Relaxed structures: Pm-3m SrTiO3(110) on Cmc21 ZrGeTe4(010)

2 cells of SrTiO3(110) on 1 of ZrGeTe4(010), with [001] along [100]; the film is strained by +2.4% and +0.5% in the plane and −0.7% along its normal. The learned potential PET-MAD placed the film on the substrate, for up to three pairs of terminations. DFT then relaxed up to 6 Å on each side of the interface, with the rest of the substrate held and the rest of the film rigid, and the same atoms of each slab alone.

The interface (6 Ge, 42 O, 14 Sr, 24 Te, 14 Ti and 6 Zr atoms), relaxed in r2SCAN+rVV10:
106
Lattice="3.9951 0 0 0 11.0912 0 0 0 57.6" pbc="T T F"
Te 0.006 10.726 6.892
Te 0.002 2.08 8.129
Te 1.993 8.044 8.486
Zr 1.999 0.023 9.012
Te 1.996 4.697 10.132
Ge 3.994 7.691 10.247
Ge 1.997 2.131 10.931
Te 0.003 10.258 11.05
Zr 0 5.552 12.157
Te 0 2.52 12.675
Te 1.998 7.613 13.008
Te 1.998 5.219 14.341
Te 1.998 10.764 14.934
Te 1.998 2.068 16.267
Te 0 8.065 16.599
Zr 0 0.006 17.117
Te 0 4.695 18.251
Ge 1.998 7.665 18.35
Ge 0 2.119 19.052
Te 1.998 10.241 19.151
Zr 1.998 5.552 20.285
Te 1.998 2.52 20.803
Te 0 7.613 21.135
Te 0 5.219 22.468
Te 0 10.764 23.061
Te 0 2.068 24.394
Te 1.998 8.065 24.727
Zr 1.998 0.006 25.245
Te 1.999 4.657 26.373
Ge 0 7.662 26.467
Ge 1.999 2.099 27.229
Te 0 10.235 27.266
Zr 0.003 5.561 28.373
Te 0.001 2.493 28.998
Te 2.001 7.641 29.145
Te 2 5.26 30.54
O 1.955 3.029 32.212
O 1.948 8.539 32.251
Sr 3.93 1.788 33.219
Sr 3.939 7.284 33.178
Ti 1.936 9.899 33.339
O 3.952 10.251 33.279
Ti 1.893 4.376 33.392
O 3.975 4.629 33.4
O 1.956 0.685 34.397
O 1.972 6.214 34.4
O 1.957 3.374 34.89
O 1.952 8.945 34.872
Ti 1.875 1.69 35.974
O 3.972 1.748 36.001
Ti 1.87 7.249 35.973
O 3.98 7.305 35.984
Sr 3.923 4.482 36.078
Sr 3.927 10.041 36.052
O 1.956 0.276 37.272
O 1.957 5.83 37.269
O 1.966 8.598 37.449
O 1.96 3.055 37.458
Sr 3.946 1.711 38.732
Ti 1.949 4.484 38.732
O 3.946 4.484 38.732
Sr 3.946 7.257 38.732
Ti 1.949 10.03 38.732
O 3.946 10.03 38.732
O 1.949 0.325 40.102
O 1.949 3.098 40.102
O 1.949 5.871 40.102
O 1.949 8.643 40.102
Ti 1.949 1.711 41.471
O 3.946 1.711 41.471
Sr 3.946 4.484 41.471
Ti 1.949 7.257 41.471
O 3.946 7.257 41.471
Sr 3.946 10.03 41.471
O 1.949 0.325 42.841
O 1.949 3.098 42.841
O 1.949 5.871 42.841
O 1.949 8.643 42.841
Sr 3.946 1.711 44.211
Ti 1.949 4.484 44.211
O 3.946 4.484 44.211
Sr 3.946 7.257 44.211
Ti 1.949 10.03 44.211
O 3.946 10.03 44.211
O 1.949 0.325 45.58
O 1.949 3.098 45.58
O 1.949 5.871 45.58
O 1.949 8.643 45.58
O 3.943 1.719 46.948
Sr 3.954 4.457 46.912
O 3.943 7.265 46.948
Sr 3.954 10.003 46.912
Ti 1.964 1.657 46.96
Ti 1.964 7.203 46.96
O 1.953 3.308 48.14
O 1.953 8.854 48.14
O 1.947 0.565 48.477
O 1.947 6.111 48.477
Sr 3.951 1.671 49.674
Ti 1.961 4.239 49.677
Sr 3.951 7.216 49.674
Ti 1.961 9.785 49.677
O 3.944 4.633 49.751
O 3.944 10.178 49.751
O 1.95 2.852 50.728
O 1.95 8.397 50.728

The strained slab of Pm-3m SrTiO3(110) alone (42 O, 14 Sr and 14 Ti atoms), relaxed in r2SCAN+rVV10:
70
Lattice="3.9951 0 0 0 11.0912 0 0 0 32" pbc="T T F"
O 1.95 2.933 6.766
O 1.951 8.48 6.766
Sr 3.942 1.741 7.774
Ti 1.944 4.312 7.829
O 3.954 4.679 7.767
Sr 3.942 7.287 7.774
Ti 1.945 9.858 7.83
O 3.954 10.225 7.768
O 1.959 0.643 8.945
O 1.959 6.189 8.945
O 1.954 3.377 9.373
O 1.955 8.923 9.373
Ti 1.886 1.691 10.496
O 3.972 1.76 10.508
Ti 1.886 7.237 10.496
O 3.973 7.306 10.508
Sr 3.931 4.498 10.563
Sr 3.931 10.043 10.563
O 1.957 0.289 11.795
O 1.957 5.835 11.795
O 1.963 3.064 11.96
O 1.964 8.61 11.961
Sr 3.949 1.714 13.248
Ti 1.951 4.486 13.248
O 3.949 4.486 13.248
Sr 3.949 7.259 13.248
Ti 1.951 10.032 13.248
O 3.949 10.032 13.248
O 1.951 0.327 14.618
O 1.951 3.1 14.618
O 1.951 5.873 14.618
O 1.951 8.646 14.618
Ti 1.951 1.714 15.988
O 3.949 1.714 15.988
Sr 3.949 4.486 15.988
Ti 1.951 7.259 15.988
O 3.949 7.259 15.988
Sr 3.949 10.032 15.988
O 1.951 0.327 17.357
O 1.951 3.1 17.357
O 1.951 5.873 17.357
O 1.951 8.646 17.357
Sr 3.949 1.714 18.727
Ti 1.951 4.486 18.727
O 3.949 4.486 18.727
Sr 3.949 7.259 18.727
Ti 1.951 10.032 18.727
O 3.949 10.032 18.727
O 1.951 0.327 20.096
O 1.951 3.1 20.096
O 1.951 5.873 20.096
O 1.951 8.646 20.096
Sr 3.957 4.46 21.428
Sr 3.957 10.005 21.428
Ti 1.966 1.659 21.477
O 3.946 1.721 21.465
Ti 1.966 7.205 21.477
O 3.946 7.267 21.465
O 1.955 3.31 22.656
O 1.955 8.856 22.656
O 1.949 0.567 22.993
O 1.949 6.113 22.993
Sr 3.954 1.673 24.19
Ti 1.963 4.242 24.194
Sr 3.954 7.218 24.19
Ti 1.963 9.787 24.194
O 3.946 4.635 24.267
O 3.946 10.181 24.267
O 1.952 2.854 25.244
O 1.952 8.399 25.244
